Relaxed structures: amorphous Zn78Mg22 oxide

A learned potential made each cell by melting and quenching, and DFT then relaxed it at 0 K.

A cell of the glass, with its volume free (Mg11O50Zn39), relaxed in r2SCAN+rVV10:
100
Lattice="10.6963 0 0 0 10.6963 0 0 0 10.6963" pbc="T T T"
Mg 6.204 6.91 0.011
Zn 2.689 2.927 0.086
Mg 1.045 5.553 0.069
Zn 10.59 2.626 0.182
O 4.196 4.097 0.216
Zn 9.218 8.035 0.329
Zn 6.067 3.814 0.482
Zn 2.571 10.306 0.631
O 2.423 6.969 0.899
O 10.368 9.451 0.936
O 4.831 9.778 0.944
O 1.342 3.834 1.085
O 10.215 6.403 1.113
Mg 5.41 0.964 1.247
O 7.516 7.87 1.163
O 7.383 0.404 1.502
Zn 3.754 5.458 1.502
O 5.214 6.704 1.689
O 9.789 1.814 1.797
Zn 0.976 8.146 1.801
Zn 6.582 9.377 1.944
Mg 3.846 8.168 2.026
Zn 9.382 10.57 2.142
Zn 7.921 2.132 2.293
O 6.67 3.555 2.295
O 2.325 9.57 2.321
O 4.209 1.547 2.61
Zn 6.79 6.923 2.84
Zn 1.909 3.582 2.919
Zn 10.046 6.076 3.025
O 3.56 4.46 3.2
Zn 10.381 2.669 3.429
Zn 4.963 3.109 3.379
Mg 2.844 0.451 3.461
O 0.221 7.808 3.629
O 3.295 7.369 3.747
O 6.115 8.622 3.704
O 0.263 4.531 3.761
O 8.757 10.128 3.911
O 1.464 1.875 3.956
Zn 7.529 4.317 3.961
O 8.201 6.118 3.964
O 8.583 2.669 4.191
Zn 1.899 8.492 4.517
Zn 3.268 5.697 4.601
Zn 9.74 8.684 4.799
O 5.903 3.852 4.946
Mg 4.576 8.324 4.907
O 3.308 9.889 4.875
Zn 8.78 0.995 5.103
Mg 7.09 9.575 5.119
Mg 0.396 4.757 5.654
Zn 1.094 1.673 5.832
O 6.986 0.796 5.921
Zn 8.32 6.547 6.004
O 2.27 4.986 6.118
O 8.451 8.528 6.222
Zn 6.745 2.684 6.317
Zn 5.249 5.058 6.338
O 4.263 6.744 6.256
O 10.148 0.6 6.363
O 1.262 8.118 6.379
O 5.528 9.202 6.478
Mg 3.856 10.41 6.64
O 9.997 5.905 6.771
O 0.396 3.187 6.94
O 2.115 0.515 6.997
Zn 0.711 9.855 7.023
O 6.83 6.092 7.122
Zn 2.466 6.741 7.077
O 8.251 3.243 7.544
Zn 6.438 0.005 7.559
O 5.505 3.611 7.623
Zn 2.195 3.786 7.587
Zn 5.609 7.56 7.552
Zn 9.614 1.817 7.787
Zn 9.787 4.418 7.993
Zn 0.028 7.247 8.175
Mg 8.567 8.805 8.224
O 4.673 0.501 8.301
Zn 7.035 4.592 8.412
O 10.451 9.275 8.575
Zn 2.493 0.753 8.843
Mg 4.844 2.401 8.917
O 2.923 2.705 8.852
O 1.691 6.377 8.881
O 7.199 9.913 9.116
O 9.002 7.168 9.268
O 4.969 7.661 9.368
O 2.817 9.544 9.567
O 9.5 1.337 9.655
Zn 4.974 9.661 9.652
O 10.319 4.323 9.815
Zn 2.972 7.599 9.764
Zn 0.038 10.519 10.021
Zn 7.681 0.838 10.172
O 7.079 5.181 10.246
O 6.077 1.975 10.377
Zn 8.947 5.53 10.473
O 1.553 1.126 10.605

A cell of the glass, with its volume free (Mg11O50Zn39), relaxed in r2SCAN+rVV10:
100
Lattice="10.6936 0 0 0 10.6936 0 0 0 10.6936" pbc="T T T"
O 8.02 7.856 0.04
O 0.568 8.359 0.021
O 0.739 0.62 0.471
Zn 3.765 6.839 0.554
Zn 9.823 7.258 0.663
Zn 7.436 9.59 0.757
O 5.284 5.678 0.915
Mg 1.954 9.61 0.885
Mg 9.701 1.188 1.232
Zn 1.967 1.96 1.236
O 9.241 3.122 1.243
Zn 4.776 9.844 1.528
O 3.482 8.398 1.561
O 3.414 0.628 1.794
Zn 4.668 2.189 1.859
Zn 7.772 3.449 2.477
Zn 10.572 3.799 2.51
O 6.516 9.581 2.498
O 1.011 5.272 2.601
O 9.511 7.677 2.672
O 6.42 2.075 2.763
Zn 5.212 5.243 2.85
O 3.946 3.686 2.911
O 9.361 0.492 3.048
O 1.423 9.44 3
O 1.153 2.193 3.103
Zn 7.46 0.466 3.281
O 7.106 5.166 3.323
Zn 7.913 6.894 3.418
Zn 2.434 0.244 3.507
Zn 0.216 6.726 3.506
Mg 2.921 8.103 3.45
Mg 10.216 9.475 3.477
Zn 2.573 5.214 3.685
O 4.007 6.442 3.782
O 9.141 3.446 3.968
Zn 2.7 2.794 4.151
Zn 10.165 1.814 4.278
Zn 6.117 9.08 4.406
Zn 5.457 1.824 4.562
O 3.609 1.187 4.724
O 4.221 8.948 4.73
O 1.475 7.064 4.855
Zn 7.609 3.961 5.033
O 7.445 7.798 5.046
O 6.58 0.231 5.07
O 10.09 9.544 5.429
O 2.694 4.2 5.556
Zn 4.254 7.189 5.655
O 6.002 3.159 5.816
Zn 3.818 10.349 5.993
O 0 2.191 6.09
Zn 1.012 8.511 6.134
Zn 4.502 4.299 6.257
Zn 8.604 8.898 6.421
O 5.463 5.957 6.515
Mg 7.308 6.368 6.462
O 1.936 10.167 6.47
Zn 0.141 0.308 6.59
Zn 1.625 6.039 6.723
Zn 1.679 3.048 6.775
O 8.187 4.606 6.773
Zn 6.45 0.512 6.981
Mg 9.804 3.614 7.237
O 3.101 7.233 7.235
O 0.786 4.605 7.727
O 8.308 7.382 7.698
O 0.497 7.503 7.718
O 4.682 10.602 7.74
O 7.794 10.033 7.803
Mg 6.674 3.748 7.87
O 2.272 1.927 8.188
Zn 2.523 0.048 8.265
O 6.9 1.868 8.358
O 4.632 4.173 8.4
Zn 4.326 6.183 8.36
O 10.514 0.217 8.464
Zn 9.76 6.581 8.542
Mg 8.624 0.936 8.813
Zn 7.29 8.525 8.898
O 9.587 2.731 8.962
Mg 1.849 7.852 9.081
O 5.563 7.489 9.232
Zn 4.615 9.164 9.157
Zn 3.339 3.032 9.344
Zn 0.61 1.872 9.418
Zn 5.695 1.082 9.59
O 7.195 4.669 9.701
O 2.773 9.488 9.654
Mg 1.206 4.957 9.757
O 2.708 6.212 9.814
Zn 10.35 9.856 10.029
Mg 8.95 4.029 10.232
O 10.086 5.647 10.197
Zn 5.471 4.162 10.4
O 1.756 3.257 10.527
Zn 6.756 6.437 10.485
O 5.733 10.126 10.521
O 4.755 2.421 10.629
O 8.687 0.117 10.67

A cell of the glass, with its volume free (Mg11O50Zn39), relaxed in r2SCAN+rVV10:
100
Lattice="10.7341 0 0 0 10.7341 0 0 0 10.7341" pbc="T T T"
Zn 0.707 3.689 0.032
O 8.637 7.735 0.286
Zn 5.202 8.011 0.284
O 0.523 8.713 0.38
Mg 2.424 1.38 0.533
Zn 6.332 3.757 0.531
O 4.176 2.158 0.643
O 0.342 5.626 0.558
Zn 8.765 1.667 0.682
Mg 2.289 6.648 0.897
Zn 9.498 9.385 0.995
O 7.887 4.859 1.204
O 1.25 2.595 1.532
O 3.34 5.086 1.488
Zn 7.787 6.747 1.771
Mg 6.708 9.756 1.765
O 2.48 0.025 1.94
O 6.07 7.801 2.036
Zn 1.259 9.279 2.111
O 9.046 2.234 2.41
Zn 4.758 2.156 2.514
O 5.919 3.714 2.512
Zn 0.025 6.131 2.549
O 5.658 0.413 2.625
Zn 2.221 3.896 2.634
O 1.638 7.458 2.569
O 8.46 9.743 2.588
Zn 4.745 5.13 2.836
Zn 7.978 3.734 2.906
Zn 3.904 10.29 2.956
Mg 1.349 1.425 3.193
O 9.112 6.737 3.204
Zn 9.232 0.679 3.5
O 0.308 10.457 3.473
O 3.146 2.401 3.634
O 1.191 5.073 3.788
Zn 5.398 7.799 3.92
Mg 8.688 8.423 4.045
Zn 2.33 6.679 4.208
O 4.262 6.205 4.326
Zn 6.136 0.208 4.508
O 4.596 9.48 4.484
O 0.369 2.171 4.816
O 7.974 4.135 4.771
O 7.086 7.759 4.883
Zn 0.64 9.23 4.867
O 7.95 0.883 4.961
Zn 7.441 5.856 5.134
Zn 0.425 3.994 5.192
Zn 3.628 2.17 5.503
O 1.995 8.117 5.491
O 9.628 9.06 5.642
O 5.47 1.531 5.759
Mg 7.167 2.634 5.762
Mg 3.451 9.4 6.134
O 2.639 0.558 6.237
Zn 0.764 1.007 6.212
Zn 4.455 5.545 6.236
Zn 8.717 0.04 6.484
O 3.767 3.721 6.7
O 6.261 6.097 6.717
O 0.678 5.028 6.773
Zn 6.653 8.067 6.798
O 5.119 9.138 7.235
Zn 5.686 0.264 7.311
Mg 1.699 7.384 7.292
O 10.419 0.154 7.525
O 6.925 3.42 7.542
O 3.27 6.326 7.593
Zn 9.925 8.809 7.568
Zn 2.348 4.563 7.832
Zn 9.999 5.554 7.804
O 7.524 0.646 7.908
O 2.57 9.059 8.047
Zn 5.02 2.983 8.059
O 8.053 8.661 8.092
Zn 2.846 0.392 8.203
Zn 6.477 5.227 8.436
O 0.088 7.339 8.392
O 4.564 1.176 8.643
Mg 4.176 7.815 8.573
Zn 7.875 2.38 8.807
O 8.558 5.566 8.96
Zn 10.568 0.89 9.343
O 5.802 7.031 9.43
Zn 7.655 7.322 9.443
Mg 7.631 10.114 9.381
O 2.133 3.715 9.507
O 1.676 0.489 9.745
O 5.33 4.208 9.654
O 9.748 2.799 9.843
Zn 1.958 9.226 9.913
Mg 10.373 7.18 10.298
O 9.172 0.041 10.416
Zn 5.391 0.954 10.444
Zn 9.067 4.538 10.525
O 3.321 7.901 10.528
O 7.053 2.07 10.565
Zn 3.684 3.973 10.602
O 6.124 9.873 10.641

A cell of the glass, with its volume free (Mg11O50Zn39), relaxed in r2SCAN+rVV10:
100
Lattice="10.6986 0 0 0 10.6986 0 0 0 10.6986" pbc="T T T"
O 3.459 4.396 0.14
Zn 9.085 1.91 0.336
Zn 5.929 1.565 0.376
Zn 4.452 5.98 0.443
Zn 7.833 9.761 0.449
O 8.839 3.882 0.457
O 2.853 9.29 0.501
O 1.39 7.059 0.867
O 5.202 10.595 0.911
Zn 7.103 4.532 1.247
O 2.142 1.665 1.378
Zn 0.113 8.582 1.375
O 1.043 4.323 1.499
Zn 3.24 0.129 1.577
O 6.153 2.95 1.642
Zn 2.839 3.463 1.747
Zn 6.741 7.423 1.658
O 4.734 7.002 2.011
Mg 9.956 3.801 2.099
Mg 3.064 8.166 2.133
O 9.576 1.832 2.294
O 7.432 9.22 2.307
O 7.482 5.883 2.541
Zn 0.647 1.02 2.633
Zn 0.858 6 2.609
O 1.009 9.842 2.554
Mg 5.737 10.125 2.753
O 3.837 9.781 3.127
O 10.278 7.607 3.187
O 3.886 3.674 3.374
Zn 4.043 5.719 3.359
Zn 8.317 0.99 3.452
Zn 5.758 2.839 3.478
O 2.348 6.884 3.628
Mg 8.758 8.824 3.669
O 6.445 0.932 3.8
O 10.382 4.746 3.763
Zn 1.035 8.627 4.079
O 1.086 1.88 4.409
Zn 6.982 6.092 4.395
Mg 9.55 6.287 4.618
O 9.311 10.481 4.617
Zn 2.89 2.568 4.715
O 5.148 5.879 4.935
Zn 3.401 10.337 4.866
O 8.043 7.696 4.994
Zn 0.437 3.67 5.12
Zn 0.37 0.48 5.547
O 6.075 3.137 5.455
Zn 2.032 6.215 5.5
Zn 5.819 1.133 5.674
O 2.486 4.288 5.69
O 1.592 9.585 5.663
O 8.213 5.32 5.798
O 3.836 1.32 5.893
O 4.691 9.332 5.861
Mg 4.57 4.334 5.983
Zn 4.892 7.447 5.955
O 0.184 6.669 6.07
Zn 7.621 3.717 6.469
Zn 8.639 10.212 6.469
O 3.066 7.261 6.739
Mg 8.09 7.08 6.872
O 6.953 0.307 7.038
O 0.134 3.67 7.015
Zn 0.3 8.325 7.01
O 10.172 0.533 7.243
Mg 2.935 9.156 7.244
Mg 5.839 9.465 7.396
O 6.28 7.562 7.455
Zn 2.148 3.8 7.659
Zn 10.495 5.483 7.659
O 9.153 8.707 7.676
O 4.176 4.559 7.842
Zn 3.935 1.21 8.093
Zn 10.097 2.274 8.081
O 8.179 3.025 8.154
Zn 3.281 6.214 8.309
O 4.291 10.028 8.439
O 1.328 9.039 8.481
Mg 7.124 1.461 8.59
O 2.359 2.137 8.576
O 8.886 6.1 8.574
O 1.463 5.474 8.743
Mg 10.447 10.22 8.988
O 5.376 2.026 9.2
Zn 6.062 6.874 9.198
Zn 8.159 4.529 9.445
Zn 4.816 3.82 9.488
Zn 8.861 7.774 9.515
O 4.101 7.303 9.713
O 10.514 1.389 9.827
Zn 1.969 8.104 9.999
O 6.267 5.139 10.135
Zn 1.634 1.814 10.25
Zn 4.529 9.364 10.224
O 7.686 0.78 10.334
O 7.059 8.029 10.464
Zn 1.524 5.224 10.601
O 9.736 9.134 10.582

A cell of the glass, with its volume free (Mg11O50Zn39), relaxed in r2SCAN+rVV10:
100
Lattice="10.7302 0 0 0 10.7302 0 0 0 10.7302" pbc="T T T"
O 1.908 3.617 0.086
O 5.179 6.331 0.083
Zn 0.996 1.926 0.339
O 8.309 4.356 0.62
Zn 1.548 5.375 0.838
Zn 3.704 3.582 0.867
O 7.935 7.541 0.911
O 9.896 1.548 0.958
Zn 5.743 0.822 1.107
Zn 2.637 10.036 1.083
O 2.542 8.082 1.217
Zn 8.526 9.305 1.386
Zn 4.108 6.915 1.514
Zn 8.682 6.025 1.731
Zn 8.916 2.948 1.818
O 1.921 0.921 1.857
O 4.671 2.323 1.9
O 0.045 5.988 1.927
O 4.38 10.311 1.941
O 3.233 5.217 1.962
Zn 0.819 7.79 2.133
Zn 0.076 0.408 2.326
O 10.25 9.255 2.328
O 7.158 10.447 2.355
Zn 5.815 9.132 2.536
Mg 3.648 1.157 3.089
O 7.417 2.714 3.079
Zn 5.645 3.286 3.182
O 4.964 7.598 3.219
O 9.936 3.344 3.513
O 7.837 5.846 3.519
Zn 0.173 4.983 3.629
Zn 7.195 0.924 3.925
Mg 3.38 5.278 3.852
O 1.431 8.029 4.028
Zn 3.361 8.332 4.159
Zn 8.201 4.068 4.305
Mg 6.045 6.267 4.267
Zn 10.496 9.118 4.286
O 0.317 0.289 4.383
O 5.324 1.165 4.481
O 5.037 4.51 4.516
O 1.781 4.788 4.668
Zn 10.045 1.909 4.822
O 2.932 1.921 4.929
Zn 8.647 6.822 5.107
Zn 1.983 0.259 5.241
O 10.297 5.936 5.398
Mg 1.413 6.617 5.436
O 3.522 6.754 5.432
O 8.322 1.236 5.495
O 9.193 8.666 5.628
O 3.348 9.694 5.621
Zn 4.673 2.673 5.7
Zn 1.869 3.26 5.845
O 6.858 6.763 5.94
Zn 4.899 0.106 6.086
O 8.16 4.198 6.23
O 0.107 2.714 6.413
Mg 8.508 10.322 6.466
Zn 3.915 5.294 6.611
Mg 10.014 4.487 6.682
O 6.552 10.152 6.816
Mg 7.663 2.462 6.922
Zn 3.266 8.197 7.008
Zn 6.701 8.243 6.977
O 5.832 3.056 7.161
O 1.435 7.529 7.17
Zn 10.48 8.514 7.166
Zn 6.786 5.184 7.322
O 2.83 3.991 7.431
O 10.117 10.397 7.631
Zn 10.402 1.548 7.936
O 4.267 0.733 7.984
O 5.045 5.981 7.951
O 10.665 4.676 8.528
O 8.686 2.332 8.66
Mg 0.689 6.446 8.664
O 4.091 8.718 8.688
Mg 5.712 10.169 8.731
Zn 2.612 0.38 8.773
Zn 5.234 2.279 8.852
Mg 1.567 3.612 8.857
O 6.895 8.553 8.854
O 7.696 5.649 9.029
O 10.11 7.79 8.994
O 1.238 1.693 9.073
Zn 5.481 7.391 9.285
Zn 3.934 5.248 9.412
Zn 9.005 4.212 9.466
Zn 10.56 9.682 9.577
Mg 8.321 7.582 9.728
O 2.242 6.18 9.803
Zn 2.665 8.089 9.911
O 1.747 9.834 9.941
O 6.294 0.898 10.009
Zn 8.341 1.026 10.084
O 4.975 3.737 10.079
O 8.885 9.987 10.356
Zn 6.567 4.939 10.543

A cell of the glass, with its volume free (Mg11O50Zn39), relaxed in r2SCAN+rVV10:
100
Lattice="10.7054 0 0 0 10.7054 0 0 0 10.7054" pbc="T T T"
O 5.921 5.599 0.013
O 8.673 8.297 0.049
Zn 8.704 2.233 0.068
Mg 4.753 3.874 0.262
Zn 4.651 7.117 0.283
O 5.678 8.905 0.403
Mg 1.849 5.733 0.515
Zn 7.509 6.784 0.51
O 4.657 1.618 0.615
O 0.574 9.936 0.792
Zn 9.523 4.719 0.906
Zn 1.457 8.288 1.015
Zn 5.015 10.496 1.099
Zn 9.176 9.694 1.304
O 9.309 0.937 1.383
O 3.047 7.057 1.35
O 8.161 3.448 1.578
O 0.385 5.388 1.779
O 1.757 2.385 1.874
Zn 0.639 0.752 1.995
O 4.735 4.051 2.227
Mg 3.72 2.174 2.271
O 7.816 6.018 2.298
Zn 6.629 4.335 2.475
O 3.854 10.391 2.609
Zn 3.462 8.505 2.721
Zn 9.055 2.263 2.873
O 8.166 9.043 2.924
Zn 1.16 3.916 2.967
Zn 6.895 7.487 3.096
O 1.501 8.377 3.131
Zn 4.044 5.593 3.265
O 4.982 7.433 3.302
Zn 0.797 6.603 3.371
Mg 8.903 5.111 3.798
O 0.512 0.607 3.898
O 10.182 3.542 3.924
Zn 7.223 10.325 3.929
O 2.153 5.307 4.001
O 8.098 1.264 4.227
O 3.7 2.096 4.18
O 7.306 4.184 4.387
Zn 4.142 0.21 4.475
O 9.934 6.56 4.517
Zn 8.997 8.235 4.606
Mg 1.105 9.437 4.719
Zn 1.91 1.563 4.776
O 5.756 10.07 5.09
Zn 9.722 0.713 5.201
O 4.424 5.452 5.23
O 7.235 7.452 5.214
Zn 5.339 8.054 5.164
Zn 6.99 2.415 5.28
Mg 3.795 3.567 5.463
O 9.976 9.551 5.583
O 2.538 10.515 5.583
Zn 0.052 3.524 5.794
Zn 6.228 5.026 5.763
Mg 2.743 6.443 5.755
O 2 3.001 6.193
O 5.52 3.136 6.267
O 1.245 7.661 6.346
Zn 10.481 6.462 6.452
O 4.002 7.998 6.473
O 10.353 1.776 6.737
O 7.322 1.218 6.983
O 9.931 4.747 7.003
Zn 6.15 10.424 6.975
Mg 7.587 7.358 7.14
Zn 3.187 9.698 7.19
Mg 10.682 9.108 7.342
Zn 1.409 1.809 7.572
O 2.802 5.695 7.603
O 6.47 5.802 7.593
Zn 4.678 6.564 7.719
O 9.399 7.664 7.834
Zn 8.927 1.38 8.002
Zn 6.213 2.529 7.953
O 6.806 8.909 8.064
O 4.594 10.676 8.261
O 1.647 9.394 8.353
Mg 2.157 7.451 8.469
Zn 3.307 4.269 8.605
Zn 9.659 4.159 8.731
O 9.755 10.518 8.765
O 7.912 2.942 9.08
O 4.811 3.18 9.072
Zn 8.366 9.259 9.092
Zn 6.997 4.871 9.223
O 4.013 7.605 9.214
Mg 5.246 9.079 9.218
O 1.991 1.465 9.325
Zn 3.998 1.36 9.483
Zn 9.925 7.099 9.652
Zn 0.853 10.518 9.685
O 8.738 5.573 9.982
O 1.04 7.103 10.101
O 10.383 3.305 10.282
O 2.823 4.263 10.499
Zn 1.491 2.833 10.686
